Relaxed structures: Pm-3m PrCd(100) on P-3m1 SrMg2As2(10-11)

10 cells of PrCd(100) on 4 of SrMg2As2(10-11), with [012] along [1-210]; the film is strained by +2.3% and −3.4% in the plane and +1.2% along its normal. The learned potential PET-MAD placed the film on the substrate, for up to three pairs of terminations. DFT then relaxed up to 6 Å on each side of the interface, with the rest of the substrate held and the rest of the film rigid, and the same atoms of each slab alone.

The interface (48 As, 30 Cd, 48 Mg, 30 Pr and 24 Sr atoms), relaxed in r2SCAN+rVV10:
180
Lattice="-8.804 0 0 0 -16.6283 0 0 0 44.8" pbc="T T F"
Mg -6.604 -12.337 7.126
Mg -2.203 -12.337 7.126
Mg -4.404 -4.022 7.126
Mg -0.002 -4.022 7.126
As -4.403 -11.034 7.538
As -0.001 -11.034 7.538
As -6.604 -2.72 7.538
As -2.202 -2.72 7.538
Sr -6.605 -8.696 7.805
Sr -2.203 -8.696 7.805
Sr -4.404 -0.382 7.805
Sr -0.002 -0.382 7.805
As -6.605 -14.768 8.038
As -2.203 -14.768 8.038
As -4.404 -6.454 8.038
As -0.002 -6.454 8.038
Mg -4.403 -13.527 8.876
Mg -0.001 -13.527 8.876
Mg -6.604 -5.213 8.876
Mg -2.202 -5.213 8.876
Mg -4.402 -10.618 10.184
Mg -0.001 -10.618 10.184
Mg -6.604 -2.304 10.184
Mg -2.201 -2.304 10.184
As -6.605 -9.298 10.932
As -2.203 -9.298 10.932
As -4.404 -0.984 10.932
As -0.002 -0.984 10.932
Sr -6.605 -15.301 11.205
Sr -2.203 -15.301 11.205
Sr -4.404 -6.987 11.205
Sr -0.002 -6.987 11.205
As -4.403 -13.004 11.474
As -0.001 -13.004 11.474
As -6.604 -4.689 11.474
As -2.202 -4.689 11.474
Mg -6.603 -11.701 12.195
Mg -2.201 -11.701 12.195
Mg -4.402 -3.387 12.195
Mg 0 -3.387 12.195
Mg -6.603 -8.849 13.583
Mg -2.201 -8.849 13.583
Mg -4.402 -0.535 13.583
Mg 0 -0.535 13.583
As -6.603 -15.864 14.343
As -2.201 -15.864 14.343
As -4.402 -7.549 14.343
As 0 -7.549 14.343
Sr -4.402 -13.558 14.583
Sr 0 -13.558 14.583
Sr -6.603 -5.244 14.583
Sr -2.201 -5.244 14.583
As -6.603 -11.253 14.824
As -2.201 -11.253 14.824
As -4.402 -2.938 14.824
As 0 -2.938 14.824
Mg -4.402 -9.953 15.583
Mg 0 -9.953 15.583
Mg -6.603 -1.639 15.583
Mg -2.201 -1.639 15.583
Mg -6.603 -15.415 16.971
Mg -2.201 -15.415 16.971
Mg -4.402 -7.101 16.971
Mg 0 -7.101 16.971
As -4.402 -14.116 17.731
As 0 -14.116 17.731
As -6.603 -5.801 17.731
As -2.201 -5.801 17.731
Sr -6.603 -11.81 17.971
Sr -2.201 -11.81 17.971
Sr -4.402 -3.496 17.971
Sr 0 -3.496 17.971
As -4.402 -9.505 18.212
As 0 -9.505 18.212
As -6.603 -1.19 18.212
As -2.201 -1.19 18.212
Mg -4.402 -16.52 18.971
Mg 0 -16.52 18.971
Mg -6.603 -8.205 18.971
Mg -2.201 -8.205 18.971
Mg -4.402 -13.667 20.359
Mg 0 -13.667 20.359
Mg -6.603 -5.353 20.359
Mg -2.201 -5.353 20.359
As -4.396 -4.059 21.141
As -8.792 -4.047 21.073
As -6.621 -12.372 21.161
As -2.21 -12.358 21.156
Sr -4.424 -10.074 21.386
Sr -0.022 -10.065 21.363
Sr -6.58 -1.761 21.373
Sr -2.191 -1.766 21.36
As -4.407 -16.056 21.612
As -0.002 -16.064 21.595
As -6.583 -7.769 21.568
As -2.213 -7.767 21.569
Mg -8.791 -6.472 22.249
Mg -6.623 -14.762 22.426
Mg -2.198 -14.747 22.401
Mg -4.396 -6.439 22.376
Mg -8.679 -3.605 23.686
Mg -6.732 -11.868 23.767
Mg -2.252 -11.86 23.801
Mg -4.36 -3.625 23.809
As -2.131 -2.294 24.511
Sr -6.654 -8.319 24.618
Sr -2.191 -8.217 24.633
As -6.56 -2.353 24.615
Sr -8.777 -0.058 24.64
Sr -4.341 -0.126 24.641
As -4.514 -10.578 24.687
As -0.071 -10.527 24.693
As -8.684 -6.062 24.805
As -4.267 -6.037 25.049
As -2.233 -14.358 25.082
As -6.777 -14.336 25.159
Mg -4.5 -13.136 25.44
Mg -1.913 -4.696 25.583
Mg -0.187 -12.872 25.818
Mg -6.495 -4.926 25.797
Pr -6.411 -11.451 27.396
Pr -6.952 -2.303 27.651
Pr -1.946 -1.78 27.661
Pr -1.271 -9.96 27.796
Pr -4.82 -7.995 27.807
Pr 0 -6.411 27.832
Pr -5.336 -15.641 27.852
Pr -8.636 -15.106 28.105
Pr -2.832 -13.244 28.116
Pr -3.734 -4.775 28.079
Cd -7.482 -9.019 29.434
Cd -6.379 -5.4 29.5
Cd -0.067 -12.171 29.57
Cd -2.574 -15.882 29.69
Cd -4.197 -10.54 29.675
Cd -2.412 -7.324 29.735
Cd -0.48 -3.842 29.7
Cd -4.389 -2.012 29.707
Cd -6.052 -13.565 29.934
Cd -7.755 -0.635 30.151
Pr -1.506 -9.78 31.546
Pr -3.245 -13.036 31.634
Pr -5.102 -7.896 31.569
Pr -3.289 -4.712 31.582
Pr -5.117 -16.26 31.695
Pr -8.68 -14.621 31.714
Pr -8.621 -6.479 31.657
Pr -1.612 -1.471 31.693
Pr -6.769 -11.205 31.788
Pr -6.783 -3.147 31.753
Cd -2.431 -15.509 33.582
Cd -5.952 -13.846 33.582
Cd -0.67 -12.183 33.582
Cd -4.191 -10.52 33.582
Cd -7.713 -8.857 33.582
Cd -2.431 -7.194 33.582
Cd -5.952 -5.532 33.582
Cd -0.67 -3.869 33.582
Cd -4.191 -2.206 33.582
Cd -7.713 -0.543 33.582
Pr -5.078 -16.35 35.603
Pr -8.599 -14.687 35.603
Pr -3.317 -13.024 35.603
Pr -6.838 -11.362 35.603
Pr -1.556 -9.699 35.603
Pr -5.078 -8.036 35.603
Pr -8.599 -6.373 35.603
Pr -3.317 -4.71 35.603
Pr -6.838 -3.047 35.603
Pr -1.556 -1.385 35.603
Cd -2.433 -15.52 37.509
Cd -5.955 -13.857 37.509
Cd -0.672 -12.194 37.509
Cd -4.194 -10.531 37.509
Cd -7.716 -8.868 37.509
Cd -2.433 -7.206 37.509
Cd -5.955 -5.543 37.509
Cd -0.672 -3.88 37.509
Cd -4.194 -2.217 37.509
Cd -7.716 -0.554 37.509

The strained slab of Pm-3m PrCd(100) alone (30 Cd and 30 Pr atoms), relaxed in r2SCAN+rVV10:
60
Lattice="-8.804 0 0 0 -16.6283 0 0 0 23.04" pbc="T T F"
Pr -5.177 -16.506 6.868
Pr -8.702 -14.844 6.873
Pr -3.417 -13.176 6.878
Pr -6.932 -11.515 6.876
Pr -1.65 -9.851 6.87
Pr -5.177 -8.188 6.867
Pr -8.703 -6.525 6.875
Pr -3.414 -4.861 6.88
Pr -6.934 -3.201 6.874
Pr -1.652 -1.541 6.873
Cd -2.54 -15.677 8.648
Cd -6.061 -14.016 8.648
Cd -0.771 -12.345 8.647
Cd -7.814 -9.018 8.65
Cd -4.289 -10.674 8.651
Cd -2.541 -7.364 8.652
Cd -6.059 -5.699 8.651
Cd -0.768 -4.03 8.656
Cd -4.294 -2.363 8.656
Cd -7.815 -0.706 8.654
Pr -5.178 -16.502 10.601
Pr -8.701 -14.84 10.597
Pr -3.417 -13.177 10.594
Pr -6.934 -11.516 10.594
Pr -1.651 -9.853 10.598
Pr -5.178 -8.189 10.601
Pr -8.701 -6.528 10.598
Pr -3.415 -4.864 10.596
Pr -6.935 -3.202 10.598
Pr -1.654 -1.537 10.599
Cd -2.535 -15.671 12.52
Cd -6.056 -14.008 12.52
Cd -0.774 -12.345 12.52
Cd -4.295 -10.682 12.52
Cd -7.817 -9.019 12.52
Cd -2.535 -7.356 12.52
Cd -6.056 -5.694 12.52
Cd -0.774 -4.031 12.52
Cd -4.295 -2.368 12.52
Cd -7.817 -0.705 12.52
Pr -5.181 -16.512 14.54
Pr -8.703 -14.849 14.54
Pr -3.421 -13.187 14.54
Pr -6.942 -11.524 14.54
Pr -1.66 -9.861 14.54
Pr -5.181 -8.198 14.54
Pr -8.703 -6.535 14.54
Pr -3.421 -4.872 14.54
Pr -6.942 -3.209 14.54
Pr -1.66 -1.547 14.54
Cd -2.537 -15.682 16.447
Cd -6.059 -14.019 16.447
Cd -0.776 -12.356 16.447
Cd -4.298 -10.693 16.447
Cd -7.819 -9.03 16.447
Cd -2.537 -7.368 16.447
Cd -6.059 -5.705 16.447
Cd -0.776 -4.042 16.447
Cd -4.298 -2.379 16.447
Cd -7.819 -0.716 16.447

The interface (48 As, 30 Cd, 48 Mg, 30 Pr and 24 Sr atoms), relaxed in r2SCAN+rVV10:
180
Lattice="-8.804 0 0 0 -16.6283 0 0 0 43.2" pbc="T T F"
Mg -6.604 -12.337 6.54
Mg -2.203 -12.337 6.54
Mg -4.404 -4.022 6.54
Mg -0.002 -4.022 6.54
As -4.403 -11.034 6.952
As -0.001 -11.034 6.952
As -6.604 -2.72 6.952
As -2.202 -2.72 6.952
Sr -6.605 -8.696 7.219
Sr -2.203 -8.696 7.219
Sr -4.404 -0.382 7.219
Sr -0.002 -0.382 7.219
As -6.605 -14.768 7.451
As -2.203 -14.768 7.451
As -4.404 -6.454 7.451
As -0.002 -6.454 7.451
Mg -4.403 -13.527 8.29
Mg -0.001 -13.527 8.29
Mg -6.604 -5.213 8.29
Mg -2.202 -5.213 8.29
Mg -4.402 -10.618 9.597
Mg -0.001 -10.618 9.597
Mg -6.604 -2.304 9.597
Mg -2.201 -2.304 9.597
As -6.605 -9.298 10.345
As -2.203 -9.298 10.345
As -4.404 -0.984 10.345
As -0.002 -0.984 10.345
Sr -6.605 -15.301 10.618
Sr -2.203 -15.301 10.618
Sr -4.404 -6.987 10.618
Sr -0.002 -6.987 10.618
As -4.403 -13.004 10.887
As -0.001 -13.004 10.887
As -6.604 -4.689 10.887
As -2.202 -4.689 10.887
Mg -6.603 -11.701 11.609
Mg -2.201 -11.701 11.609
Mg -4.402 -3.387 11.609
Mg 0 -3.387 11.609
Mg -6.603 -8.849 12.997
Mg -2.201 -8.849 12.997
Mg -4.402 -0.535 12.997
Mg 0 -0.535 12.997
As -6.603 -15.864 13.756
As -2.201 -15.864 13.756
As -4.402 -7.549 13.756
As 0 -7.549 13.756
Sr -4.402 -13.558 13.997
Sr 0 -13.558 13.997
Sr -6.603 -5.244 13.997
Sr -2.201 -5.244 13.997
As -6.603 -11.253 14.237
As -2.201 -11.253 14.237
As -4.402 -2.938 14.237
As 0 -2.938 14.237
Mg -4.402 -9.953 14.997
Mg 0 -9.953 14.997
Mg -6.603 -1.639 14.997
Mg -2.201 -1.639 14.997
Mg -6.603 -15.415 16.385
Mg -2.201 -15.415 16.385
Mg -4.402 -7.101 16.385
Mg 0 -7.101 16.385
As -4.402 -14.116 17.144
As 0 -14.116 17.144
As -6.603 -5.801 17.144
As -2.201 -5.801 17.144
Sr -6.603 -11.81 17.384
Sr -2.201 -11.81 17.384
Sr -4.402 -3.496 17.384
Sr 0 -3.496 17.384
As -4.402 -9.505 17.625
As 0 -9.505 17.625
As -6.603 -1.19 17.625
As -2.201 -1.19 17.625
Mg -4.402 -16.52 18.384
Mg 0 -16.52 18.384
Mg -6.603 -8.205 18.384
Mg -2.201 -8.205 18.384
Mg -4.402 -13.667 19.772
Mg 0 -13.667 19.772
Mg -6.603 -5.353 19.772
Mg -2.201 -5.353 19.772
As -6.592 -12.356 20.522
As -4.403 -4.055 20.533
As -0.004 -4.045 20.469
As -2.218 -12.367 20.566
Sr -2.201 -1.734 20.747
Sr -0.011 -10.082 20.792
Sr -4.408 -10.047 20.8
Sr -6.613 -1.745 20.759
As -4.397 -16.078 20.995
As -0.023 -16.067 21.036
As -6.604 -7.774 21.018
As -2.216 -7.774 21.018
Mg -6.609 -14.794 21.703
Mg -0.012 -6.471 21.658
Mg -2.215 -14.771 21.819
Mg -4.41 -6.456 21.773
Mg -8.797 -3.556 23.066
Mg -6.534 -11.899 23.151
Mg -2.362 -11.9 23.191
Mg -4.41 -3.581 23.166
As -6.634 -2.291 23.876
As -2.188 -2.257 23.858
As -0.008 -10.656 23.954
Sr -4.44 -0.025 24.085
As -4.435 -10.554 24.166
Sr -6.681 -8.302 24.189
Sr -2.227 -8.258 24.234
As -8.801 -5.943 24.196
As -6.616 -14.362 24.288
Sr -8.786 -0.009 24.316
As -4.381 -5.961 24.413
As -2.358 -14.309 24.502
Mg -0.03 -13.135 24.836
Mg -6.63 -4.676 25.194
Mg -2.075 -4.63 25.197
Mg -4.693 -12.965 25.474
Cd -2.184 -11.687 26.431
Cd -2.326 -1.421 26.496
Cd -6.726 -2.059 26.646
Cd -7.697 -10.765 26.7
Cd -5.944 -15.628 26.906
Cd -8.762 -6.16 26.91
Cd -5.436 -6.886 26.98
Cd -4.098 -3.905 27.099
Cd -1.46 -8.946 27.376
Cd -8.512 -13.971 27.493
Pr -2.704 -14.796 27.752
Pr -4.498 -9.98 27.909
Pr -2.695 -6.423 28.718
Pr -5.903 -13.047 28.908
Pr -1.13 -3.289 28.879
Pr -4.524 -1.277 28.903
Pr -8.261 -0.108 28.852
Pr -7.667 -8.241 29.013
Pr -6.471 -4.647 29
Pr -0.819 -11.521 29.248
Cd -0.142 -14.187 30.716
Cd -2.029 -8.915 30.671
Cd -5.287 -15.553 30.85
Cd -3.552 -12.278 30.799
Cd -6.833 -10.65 30.837
Cd -5.119 -7.37 30.756
Cd -3.673 -4.015 30.801
Cd -1.929 -0.576 30.785
Cd -0.177 -5.724 30.878
Cd -7.103 -2.284 30.965
Pr -7.981 -16.467 32.722
Pr -2.699 -14.804 32.722
Pr -6.22 -13.142 32.722
Pr -0.938 -11.479 32.722
Pr -4.46 -9.816 32.722
Pr -7.981 -8.153 32.722
Pr -2.699 -6.49 32.722
Pr -6.22 -4.827 32.722
Pr -0.938 -3.164 32.722
Pr -4.46 -1.502 32.722
Cd -5.341 -15.639 34.796
Cd -0.058 -13.976 34.796
Cd -3.58 -12.313 34.796
Cd -7.102 -10.65 34.796
Cd -1.819 -8.987 34.796
Cd -5.341 -7.324 34.796
Cd -0.058 -5.662 34.796
Cd -3.58 -3.999 34.796
Cd -7.102 -2.336 34.796
Cd -1.819 -0.673 34.796
Pr -7.983 -16.477 36.633
Pr -2.701 -14.814 36.633
Pr -6.223 -13.151 36.633
Pr -0.94 -11.489 36.633
Pr -4.462 -9.826 36.633
Pr -7.983 -8.163 36.633
Pr -2.701 -6.5 36.633
Pr -6.223 -4.837 36.633
Pr -0.94 -3.174 36.633
Pr -4.462 -1.512 36.633

The strained slab of Pm-3m PrCd(100) alone (30 Cd and 30 Pr atoms), relaxed in r2SCAN+rVV10:
60
Lattice="-8.804 0 0 0 -16.6283 0 0 0 23.04" pbc="T T F"
Cd -5.231 -15.72 6.728
Cd -0.305 -13.85 6.738
Cd -3.438 -12.345 6.735
Cd -7.366 -10.555 6.737
Cd -1.717 -9.08 6.737
Cd -5.59 -7.223 6.731
Cd -8.741 -5.706 6.729
Cd -3.818 -3.879 6.738
Cd -6.984 -2.391 6.737
Cd -2.076 -0.589 6.736
Pr -8.055 -16.443 8.527
Pr -6.276 -13.126 8.526
Pr -4.538 -9.795 8.538
Pr -2.763 -6.474 8.52
Pr -0.999 -3.146 8.54
Pr -2.772 -14.787 8.711
Pr -1.003 -11.46 8.736
Pr -8.054 -8.129 8.714
Pr -6.284 -4.808 8.717
Pr -4.53 -1.481 8.728
Cd -5.498 -15.583 10.618
Cd -0.037 -13.988 10.618
Cd -3.734 -12.261 10.62
Cd -7.083 -10.659 10.618
Cd -1.974 -8.928 10.619
Cd -5.32 -7.329 10.617
Cd -0.213 -5.61 10.619
Cd -3.561 -4.014 10.616
Cd -7.254 -2.278 10.619
Cd -1.798 -0.677 10.617
Pr -8.05 -16.447 12.536
Pr -2.768 -14.784 12.536
Pr -6.289 -13.121 12.536
Pr -1.007 -11.458 12.536
Pr -4.528 -9.795 12.536
Pr -8.05 -8.133 12.536
Pr -2.768 -6.47 12.536
Pr -6.289 -4.807 12.536
Pr -1.007 -3.144 12.536
Pr -4.528 -1.481 12.536
Cd -5.41 -15.618 14.609
Cd -0.127 -13.955 14.609
Cd -3.649 -12.292 14.609
Cd -7.17 -10.63 14.609
Cd -1.888 -8.967 14.609
Cd -5.41 -7.304 14.609
Cd -0.127 -5.641 14.609
Cd -3.649 -3.978 14.609
Cd -7.17 -2.315 14.609
Cd -1.888 -0.653 14.609
Pr -8.052 -16.457 16.446
Pr -2.77 -14.794 16.446
Pr -6.291 -13.131 16.446
Pr -1.009 -11.468 16.446
Pr -4.531 -9.805 16.446
Pr -8.052 -8.143 16.446
Pr -2.77 -6.48 16.446
Pr -6.291 -4.817 16.446
Pr -1.009 -3.154 16.446
Pr -4.531 -1.491 16.446
